Relaxed structures: Ru on In2AsP(110)

The contact is strained to fit the semiconductor's face, in one or more orientations, and the learned potential PET-MAD chose the terminations. DFT then relaxed each cell, with the semiconductor's middle held.

A periodic cell with two interfaces (As25In52P30Ru129), relaxed in r2SCAN:
236
Lattice="4.2479 6.001 0 -12.7437 6.001 0 4.5296 -3.4997 44.94" pbc="T T T"
In 0 0.047 1.062
P -2.124 1.5 1.062
In -8.496 6.048 1.062
In -4.248 6.048 1.062
In 0 6.048 1.062
P -10.62 7.501 1.062
P -6.372 7.501 1.062
P -2.124 7.501 1.062
In -6.372 2.953 3.185
In -2.124 2.953 3.185
In 2.124 2.953 3.185
As -8.496 4.501 3.185
As -4.248 4.501 3.185
As 0 4.501 3.185
In -6.372 8.954 3.185
As -8.496 10.502 3.185
In 0 0.047 5.309
P -2.124 1.5 5.309
In -8.496 6.048 5.309
In -4.248 6.048 5.309
In 0 6.048 5.309
P -10.62 7.501 5.309
P -6.372 7.501 5.309
P -2.124 7.501 5.309
In -2.106 2.991 7.381
As -4.269 4.464 7.398
As 0.03 4.498 7.411
As 4.287 4.496 7.43
In -6.413 2.938 7.457
In 2.157 2.945 7.473
As -8.508 4.527 7.463
In -6.352 8.93 7.465
P -2.084 1.487 9.422
In 0.075 0.117 9.495
In 0.007 6.136 9.455
In -4.262 5.917 9.566
In -8.511 6.075 9.599
P -6.328 7.434 9.598
P -2.186 7.446 9.564
P 2.162 1.606 9.696
As -0.092 4.595 11.534
As -4.191 4.27 11.608
As 4.364 4.511 11.564
In -1.965 2.687 11.672
As -8.453 4.465 11.698
In -6.348 8.886 11.718
In -6.394 2.788 11.775
In 2.099 3.158 11.88
In 0.951 -0.501 13.828
In -4.697 5.472 13.867
In -0.518 5.561 13.885
In -7.85 5.682 13.923
Ru -1.07 1.644 13.986
P 1.41 2.154 14.233
P -2.391 7.661 14.289
P 2.34 5.571 14.367
P -6.768 8.549 14.353
P -2.596 3.281 14.511
Ru 2.794 3.386 15.971
Ru 2.114 0.771 16.061
Ru -6.946 3.055 16.121
Ru -4.292 3.768 16.076
Ru -6.184 5.604 16.145
Ru -3.464 6.465 16.083
Ru -0.901 7.149 16.145
Ru -7.99 7.529 16.056
Ru -7.196 10.098 16.102
Ru -0.553 0.042 16.179
Ru 0.186 2.65 16.155
Ru -1.612 4.533 16.158
Ru -8.837 4.868 16.224
Ru 0.972 5.311 16.179
Ru -5.355 8.29 16.15
Ru -2.424 1.825 16.256
Ru 0.965 -0.33 18.23
Ru 1.748 2.296 18.186
Ru -5.425 2.684 18.202
Ru 4.348 3.033 18.16
Ru -7.306 4.553 18.243
Ru 2.515 4.88 18.221
Ru -4.63 5.286 18.183
Ru -2.003 6.029 18.234
Ru -9.167 6.411 18.236
Ru -6.49 7.173 18.204
Ru -3.818 7.925 18.232
Ru -5.696 9.776 18.233
Ru -0.913 1.536 18.29
Ru -2.793 3.415 18.258
Ru -0.141 4.151 18.275
Ru 0.645 6.762 18.268
Ru 2.082 0.784 20.347
Ru -6.944 3.035 20.335
Ru 2.872 3.389 20.336
Ru -4.299 3.781 20.346
Ru 5.516 4.14 20.32
Ru -8.816 4.902 20.341
Ru -6.139 5.656 20.334
Ru -8.007 7.532 20.323
Ru -5.344 8.273 20.336
Ru -0.585 0.003 20.355
Ru -2.442 1.904 20.373
Ru 0.228 2.651 20.381
Ru -1.645 4.531 20.361
Ru 1.014 5.267 20.361
Ru -3.511 6.396 20.363
Ru -0.852 7.158 20.355
Ru 0.942 -0.335 22.467
Ru 3.6 0.42 22.462
Ru -0.918 1.541 22.478
Ru 1.734 2.289 22.477
Ru -5.434 2.663 22.494
Ru 4.392 3.037 22.47
Ru -2.783 3.417 22.501
Ru -0.127 4.159 22.5
Ru -7.292 4.539 22.473
Ru 2.525 4.908 22.482
Ru -4.639 5.293 22.476
Ru -1.984 6.048 22.488
Ru 0.667 6.792 22.478
Ru -6.493 7.169 22.464
Ru -3.837 7.919 22.491
Ru -5.7 9.79 22.477
Ru -0.572 0.032 24.599
Ru 2.083 0.782 24.605
Ru 4.743 1.53 24.61
Ru -2.429 1.908 24.634
Ru 0.224 2.66 24.625
Ru -6.936 3.039 24.62
Ru 2.882 3.408 24.615
Ru -4.287 3.778 24.622
Ru 5.535 4.158 24.586
Ru -1.633 4.535 24.607
Ru -8.795 4.913 24.601
Ru 1.015 5.284 24.606
Ru -6.141 5.652 24.611
Ru -3.492 6.402 24.627
Ru -0.84 7.157 24.64
Ru -5.344 8.283 24.605
Ru 0.943 -0.321 26.721
Ru 3.589 0.413 26.727
Ru -0.915 1.556 26.732
Ru 1.729 2.292 26.738
Ru 4.404 3.053 26.722
Ru -7.29 4.54 26.746
Ru 2.519 4.923 26.726
Ru -4.63 5.286 26.748
Ru -1.975 6.039 26.748
Ru 0.669 6.795 26.746
Ru -6.48 7.169 26.709
Ru -3.826 7.924 26.745
Ru -5.687 9.806 26.724
Ru -5.432 2.665 26.792
Ru -2.765 3.433 26.784
Ru -0.126 4.169 26.769
Ru -0.565 0.046 28.822
Ru 2.081 0.778 28.839
Ru 4.754 1.531 28.808
Ru 2.882 3.409 28.802
Ru 5.547 4.173 28.829
Ru -8.818 4.901 28.837
Ru -6.141 5.648 28.846
Ru -5.38 8.299 28.836
Ru -2.435 1.907 28.87
Ru 0.209 2.687 28.914
Ru -6.95 3.047 28.9
Ru -4.283 3.768 28.909
Ru -1.611 4.536 28.906
Ru 1.01 5.266 28.853
Ru -3.481 6.396 28.856
Ru -0.841 7.141 28.911
Ru 0.893 -0.254 30.946
Ru 3.611 0.444 30.902
Ru -0.922 1.531 30.892
Ru 1.821 2.294 30.901
Ru 4.392 3.073 30.895
Ru 2.59 4.921 30.859
Ru -4.657 5.298 30.939
Ru -6.52 7.148 30.9
Ru -3.892 7.887 30.895
Ru -3.535 0.771 30.961
Ru -2.75 3.407 31.045
Ru -7.226 4.582 31.037
Ru -1.997 6.051 31.008
Ru 2.747 -2.195 31.145
Ru -5.438 2.667 31.09
Ru -0.076 4.121 31.332
P 5.3 4.311 32.708
P 1.393 5.291 32.714
P -5.446 8.054 32.658
As 3.945 -0.985 32.847
P -5.702 4.408 32.776
P -1.792 4.588 32.805
In 0.431 1.966 33.153
In 3.53 2.061 33.204
In -3.664 2.182 33.244
In -2.706 7.612 33.221
In -6.072 5.602 35.161
In 2.356 -0.761 35.279
In 2.246 5.435 35.293
As 4.408 1.013 35.447
In -1.738 5.23 35.413
As 0.225 0.854 35.457
As -3.765 6.9 35.5
As -4.039 1.076 35.551
P -6.092 4.145 37.413
P 2.432 -2.055 37.506
In 0.33 2.491 37.509
In 4.526 2.569 37.524
P 2.389 4.004 37.466
In -3.878 8.587 37.526
In -4.026 2.659 37.604
P -1.788 3.908 37.575
In 2.406 -0.547 39.631
As -3.966 1.001 39.631
As 0.282 1.001 39.631
As 4.53 1.001 39.631
In -6.09 5.454 39.631
In -1.842 5.454 39.631
In 2.406 5.454 39.631
As -3.966 7.002 39.631
P 2.406 -1.999 41.755
In -3.966 2.548 41.755
In 0.282 2.548 41.755
In 4.53 2.548 41.755
P -6.09 4.002 41.755
P -1.842 4.002 41.755
P 2.406 4.002 41.755
In -3.966 8.549 41.755
In 2.406 -0.547 43.878
As -3.966 1.001 43.878
As 0.282 1.001 43.878
As 4.53 1.001 43.878
In -6.09 5.454 43.878
In -1.842 5.454 43.878
In 2.406 5.454 43.878
As -3.966 7.002 43.878

A periodic cell with two interfaces (As26In52P30Ru105), relaxed in r2SCAN:
213
Lattice="-8.4958 0 0 -4.2479 -12.0019 0 1.44 3.6605 42.506" pbc="T T T"
P -10.62 -10.502 1.062
P -6.372 -10.502 1.062
In -8.496 -5.954 1.062
In -4.248 -5.954 1.062
P -6.372 -4.501 1.062
P -2.124 -4.501 1.062
In -4.248 0.047 1.062
In 0 0.047 1.062
In -10.62 -9.049 3.186
In -6.372 -9.049 3.186
As -8.496 -7.501 3.186
As -4.248 -7.501 3.186
In -6.372 -3.048 3.186
In -2.124 -3.048 3.186
As -8.496 -1.5 3.186
As -4.248 -1.5 3.186
P -10.62 -10.502 5.309
P -6.372 -10.502 5.309
In -8.496 -5.954 5.309
In -4.248 -5.954 5.309
P -6.372 -4.501 5.309
P -2.124 -4.501 5.309
In -4.248 0.047 5.309
In 0 0.047 5.309
In -6.376 -9.062 7.437
As -8.498 -7.527 7.405
As -4.253 -7.528 7.405
In -6.376 -3.043 7.449
In -2.128 -3.038 7.441
As -8.494 -1.501 7.421
As -4.258 -1.501 7.421
In -10.623 -9.08 7.483
P -6.379 -10.568 9.53
In -8.447 -5.903 9.453
In -4.312 -5.904 9.452
P -2.131 -4.577 9.51
In -4.276 0.045 9.542
In 0.013 0.044 9.542
P -6.379 -4.428 9.634
P -10.628 -10.491 9.663
As -8.457 -7.544 11.477
As -4.308 -7.54 11.479
As -8.533 -1.614 11.554
As -4.223 -1.61 11.555
In -6.382 -9.151 11.653
In -2.131 -3.207 11.667
In -10.632 -8.995 11.836
In -6.376 -3.14 11.965
In -8.136 -6.772 13.886
In -4.631 -6.761 13.886
In -3.646 -0.653 13.89
In -0.63 -0.661 13.886
As -6.385 0.314 14.183
P -6.384 -9.523 14.289
P -2.138 -3.871 14.302
P -7.74 -3.807 14.35
P -5.031 -3.808 14.358
P -10.631 -8.597 14.479
Ru -6.377 -7.804 15.943
Ru -9.214 -2.935 15.885
Ru -3.557 -2.93 15.887
Ru -2.131 -5.375 16.045
Ru -6.39 -2.932 16.007
Ru -10.63 -10.209 16.085
Ru -7.733 -10.162 16.056
Ru -5.036 -10.165 16.061
Ru -9.24 -7.741 16.095
Ru -3.528 -7.737 16.096
Ru -7.797 -5.361 16.079
Ru -4.966 -5.363 16.088
Ru -7.721 -0.51 16.133
Ru -5.048 -0.509 16.14
Ru -2.133 -0.535 16.106
Ru -7.803 -8.559 18.107
Ru -4.957 -8.563 18.104
Ru -9.228 -6.127 18.132
Ru -6.392 -6.139 18.118
Ru -3.537 -6.125 18.134
Ru -2.138 -3.76 18.096
Ru -7.814 -3.744 18.124
Ru -4.958 -3.737 18.13
Ru -3.547 -1.369 18.116
Ru -0.727 -1.36 18.117
Ru -4.949 1.077 18.149
Ru -2.138 1.063 18.129
Ru -10.635 -8.54 18.196
Ru -6.385 -1.355 18.162
Ru -7.821 1.072 18.153
Ru -10.636 -10.141 20.211
Ru -7.797 -10.135 20.217
Ru -4.977 -10.139 20.218
Ru -9.196 -7.728 20.197
Ru -6.38 -7.733 20.165
Ru -3.572 -7.729 20.203
Ru -7.799 -5.338 20.227
Ru -4.974 -5.333 20.223
Ru -2.135 -5.338 20.244
Ru -9.23 -2.941 20.175
Ru -6.387 -2.947 20.194
Ru -3.543 -2.941 20.183
Ru -7.817 -0.537 20.207
Ru -4.952 -0.539 20.216
Ru -2.141 -0.533 20.199
Ru -10.634 -8.546 22.321
Ru -7.79 -8.541 22.312
Ru -4.977 -8.55 22.307
Ru -9.216 -6.148 22.293
Ru -6.387 -6.149 22.301
Ru -3.554 -6.143 22.296
Ru -7.81 -3.74 22.309
Ru -4.966 -3.74 22.318
Ru -2.134 -3.742 22.316
Ru -0.722 -1.352 22.292
Ru -6.387 -1.344 22.294
Ru -3.545 -1.345 22.297
Ru -7.812 1.062 22.311
Ru -4.961 1.056 22.3
Ru -2.128 1.057 22.319
Ru -9.216 -7.744 24.377
Ru -6.383 -7.738 24.391
Ru -3.554 -7.737 24.393
Ru -7.81 -5.338 24.423
Ru -4.972 -5.347 24.412
Ru -2.127 -5.335 24.428
Ru -9.217 -2.93 24.398
Ru -6.405 -2.939 24.396
Ru -3.535 -2.939 24.395
Ru -7.809 -0.539 24.398
Ru -4.97 -0.539 24.402
Ru -2.128 -0.54 24.404
Ru -6.4 1.873 24.402
Ru -3.54 1.872 24.417
Ru -0.721 1.867 24.446
Ru -4.961 -3.761 26.449
Ru -4.972 1.058 26.419
Ru -10.623 -8.523 26.487
Ru -7.812 -8.53 26.476
Ru -4.968 -8.54 26.486
Ru -9.221 -6.16 26.503
Ru -6.402 -6.146 26.481
Ru -3.544 -6.137 26.476
Ru -7.812 -3.765 26.491
Ru -2.126 -3.765 26.493
Ru -6.399 -1.325 26.45
Ru -3.538 -1.324 26.455
Ru -0.72 -1.338 26.491
Ru -7.789 1.039 26.508
Ru -2.142 1.04 26.511
Ru -6.384 -7.759 28.504
Ru -3.559 -7.742 28.528
Ru -9.205 -2.939 28.501
Ru -6.291 -2.912 28.465
Ru -3.642 -2.91 28.469
Ru -4.968 -0.616 28.549
Ru -6.355 1.86 28.518
Ru -3.582 1.86 28.521
Ru -9.21 -7.763 28.571
Ru -4.985 -5.341 28.589
Ru -7.863 -0.565 28.568
Ru -2.068 -0.565 28.576
Ru -7.81 -5.327 28.678
Ru -2.144 -5.319 28.712
Ru -0.711 1.802 28.66
P -4.964 0.993 30.148
P -9.217 -6.235 30.3
P -3.614 -6.171 30.262
P -4.964 -2.135 30.272
P -0.712 0.104 30.328
As -6.365 -6.213 30.426
In -6.696 -9.186 30.711
In -3.172 -9.12 30.721
In -7.676 -2.901 30.721
In -2.24 -2.925 30.709
In -4.847 -5.385 32.741
In -4.948 0.668 32.805
In -9.148 -5.517 32.922
As -7.063 -3.902 33.041
In -0.694 0.499 32.969
As -2.709 -3.875 33.067
As -7.123 2.122 33.135
As -2.767 2.107 33.138
P -4.924 -6.75 35.002
P -4.941 -0.8 34.994
In -7.002 -8.223 35.138
In -2.851 -8.222 35.145
P -9.174 -6.884 35.089
In -7.035 -2.283 35.087
In -2.836 -2.257 35.107
P -0.68 -0.89 35.108
In -9.18 -5.389 37.197
In -4.932 -5.389 37.197
As -7.056 -3.84 37.197
As -2.808 -3.84 37.197
In -4.932 0.612 37.197
In -0.684 0.612 37.197
As -7.056 2.161 37.197
As -2.808 2.161 37.197
In -7.056 -8.294 39.32
In -2.808 -8.294 39.32
P -9.18 -6.841 39.32
P -4.932 -6.841 39.32
In -7.056 -2.293 39.32
In -2.808 -2.293 39.32
P -4.932 -0.84 39.32
P -0.684 -0.84 39.32
In -9.18 -5.389 41.444
In -4.932 -5.389 41.444
As -7.056 -3.84 41.444
As -2.808 -3.84 41.444
In -4.932 0.612 41.444
In -0.684 0.612 41.444
As -7.056 2.161 41.444
As -2.808 2.161 41.444

A periodic cell with two interfaces (As25In52P29Ru119), relaxed in r2SCAN:
225
Lattice="4.2479 6.001 0 -12.7437 6.001 0 -0.2596 -2.2202 44.4056" pbc="T T T"
In 0 0.047 1.062
P -2.124 1.5 1.062
In -8.496 6.048 1.062
In -4.248 6.048 1.062
In 0 6.048 1.062
P -10.62 7.501 1.062
P -6.372 7.501 1.062
P -2.124 7.501 1.062
In -6.372 2.953 3.186
In -2.124 2.953 3.186
In 2.124 2.953 3.186
As -8.496 4.501 3.186
As -4.248 4.501 3.186
As 0 4.501 3.186
In -6.372 8.954 3.186
As -8.496 10.502 3.186
In 0 0.047 5.309
P -2.124 1.5 5.309
In -8.496 6.048 5.309
In -4.248 6.048 5.309
In 0 6.048 5.309
P -10.62 7.501 5.309
P -6.372 7.501 5.309
P -2.124 7.501 5.309
In 2.083 2.947 7.432
In -2.111 2.959 7.447
As -8.499 4.465 7.395
As -4.237 4.494 7.419
As -8.51 10.449 7.401
In -6.362 2.936 7.465
As -0.005 4.538 7.451
In -6.371 8.916 7.46
In -0.094 0.008 9.485
In -8.535 6.043 9.467
In -4.163 6.046 9.523
In -0.009 6.154 9.527
P -10.699 7.412 9.507
P -2.107 1.559 9.63
P -6.365 7.407 9.561
P -2.124 7.589 9.667
As -8.586 4.463 11.525
As -8.58 10.3 11.486
As -4.151 4.44 11.595
As 0.064 4.559 11.605
In 2.018 2.781 11.658
In -6.391 8.85 11.68
In -1.991 2.926 11.877
In -6.373 2.992 11.952
In -4.158 5.722 13.835
In 0.428 5.851 13.813
In 3.633 5.009 13.88
In -9.107 5.465 13.85
P -10.763 8.098 14.239
P -1.507 2.025 14.335
P -1.96 7.38 14.252
P -6.156 8.387 14.265
P -6.484 4.193 14.443
Ru 0.297 1.92 15.826
Ru -2.078 0.3 15.855
Ru -4.602 1.489 15.971
Ru -7.15 2.637 15.978
Ru 2.492 3.498 16.003
Ru -9.756 3.834 16.002
Ru -4.835 4.277 16.048
Ru -7.446 5.525 16.02
Ru -2.559 5.856 16.016
Ru -10.009 6.76 15.982
Ru -5.208 7.159 15.985
Ru -7.647 8.281 16.036
Ru -2.406 3.182 16.054
Ru -0.098 4.646 16.092
Ru -12.156 5.079 16.123
Ru 3.148 5.029 18.05
Ru 0.607 6.153 18.041
Ru -1.409 1.78 18.073
Ru -3.973 2.936 18.084
Ru 0.862 3.344 18.059
Ru -6.496 4.183 18.095
Ru -1.673 4.574 18.101
Ru -9.037 5.369 18.077
Ru -4.215 5.773 18.078
Ru -11.603 6.601 18.069
Ru -6.773 6.954 18.08
Ru -1.939 7.364 18.087
Ru -9.326 8.183 18.074
Ru -4.497 8.582 18.08
Ru -7.051 9.746 18.105
Ru -2.058 0.305 20.138
Ru 0.199 1.893 20.143
Ru -7.146 2.689 20.148
Ru -2.333 3.09 20.148
Ru 2.48 3.522 20.127
Ru -2.626 5.91 20.143
Ru -9.978 6.703 20.136
Ru -7.722 8.28 20.148
Ru -4.601 1.475 20.176
Ru -9.691 3.908 20.159
Ru -4.883 4.303 20.158
Ru -0.051 4.693 20.169
Ru -12.247 5.098 20.163
Ru -7.439 5.503 20.163
Ru -5.161 7.098 20.157
Ru -3.945 2.971 22.231
Ru 0.868 3.361 22.24
Ru -6.495 4.17 22.249
Ru -1.684 4.578 22.242
Ru 3.125 4.978 22.242
Ru 0.594 6.161 22.248
Ru -11.587 6.577 22.235
Ru -6.773 6.975 22.241
Ru -9.332 8.179 22.241
Ru -7.059 9.762 22.237
Ru -1.395 1.775 22.256
Ru -9.049 5.372 22.254
Ru -4.233 5.769 22.251
Ru -1.972 7.371 22.253
Ru -4.515 8.576 22.257
Ru -2.044 0.305 24.324
Ru -4.612 1.503 24.342
Ru 0.213 1.896 24.332
Ru -7.141 2.7 24.348
Ru -2.33 3.101 24.347
Ru 2.477 3.5 24.344
Ru -9.694 3.898 24.349
Ru -4.882 4.306 24.349
Ru -12.247 5.099 24.335
Ru -2.62 5.904 24.342
Ru -9.978 6.702 24.34
Ru -5.166 7.101 24.349
Ru -7.708 8.297 24.345
Ru -0.071 4.697 24.354
Ru -7.421 5.495 24.354
Ru 1.148 0.566 26.426
Ru -1.407 1.766 26.443
Ru -3.947 2.98 26.421
Ru 0.857 3.367 26.428
Ru 3.137 4.983 26.422
Ru -9.027 5.375 26.439
Ru 0.596 6.177 26.42
Ru -6.771 6.973 26.442
Ru -1.961 7.37 26.445
Ru -9.31 8.178 26.444
Ru -4.514 8.569 26.444
Ru -7.059 9.772 26.428
Ru -6.477 4.164 26.47
Ru -1.696 4.59 26.455
Ru -4.222 5.777 26.45
Ru -2.061 0.271 28.51
Ru -4.583 1.497 28.499
Ru 0.188 1.877 28.495
Ru -7.168 2.645 28.514
Ru -2.337 3.103 28.511
Ru 2.48 3.511 28.495
Ru -9.681 3.896 28.493
Ru -4.838 4.312 28.545
Ru -0.074 4.727 28.495
Ru -12.272 5.099 28.491
Ru -7.426 5.506 28.507
Ru -2.635 5.928 28.526
Ru -9.985 6.698 28.484
Ru -5.144 7.089 28.531
Ru -7.676 8.321 28.498
Ru -3.928 2.938 30.512
Ru 0.855 3.306 30.517
Ru -9.057 5.443 30.543
Ru -9.35 8.155 30.517
Ru -1.103 -1.051 30.622
Ru -3.68 0.173 30.57
Ru 1.241 0.542 30.599
Ru -6.121 1.359 30.644
Ru -1.448 1.77 30.576
Ru -11.314 3.827 30.559
Ru -6.48 4.233 30.583
Ru -1.649 4.573 30.599
Ru -6.845 6.915 30.59
Ru -4.295 5.698 30.824
In -8.754 2.575 30.957
P -2.103 0.255 32.232
P 1.815 2.098 32.222
P -2.514 5.895 32.3
P -6.072 5.715 32.383
As -10.476 5.236 32.497
In -5.407 2.98 32.742
In -0.78 3.315 32.748
In -8.523 9.467 32.771
As -8.693 2.527 34.5
In -2.426 0.676 34.809
In -10.837 6.844 34.817
In -6.362 6.78 34.838
In -2.596 6.699 34.876
As -4.607 2.146 35.021
As -8.594 8.226 35.022
As -0.344 2.263 35.054
In -8.752 3.737 36.844
P -10.831 5.313 36.947
P -6.655 5.296 36.944
P -2.381 -0.739 36.964
In -4.581 3.844 37.017
P -2.455 5.26 36.989
In -8.694 9.888 37.031
In -0.296 3.905 37.058
In -2.384 0.733 39.096
As -8.755 2.281 39.096
As -4.508 2.281 39.096
As -0.26 2.281 39.096
In -10.879 6.734 39.096
In -6.632 6.734 39.096
In -2.384 6.734 39.096
As -8.755 8.282 39.096
P -2.384 -0.72 41.22
In -8.755 3.828 41.22
In -4.508 3.828 41.22
In -0.26 3.828 41.22
P -10.879 5.281 41.22
P -6.632 5.281 41.22
P -2.384 5.281 41.22
In -8.755 9.829 41.22
In -2.384 0.733 43.344
As -8.755 2.281 43.344
As -4.508 2.281 43.344
As -0.26 2.281 43.344
In -10.879 6.734 43.344
In -6.632 6.734 43.344
In -2.384 6.734 43.344
As -8.755 8.282 43.344
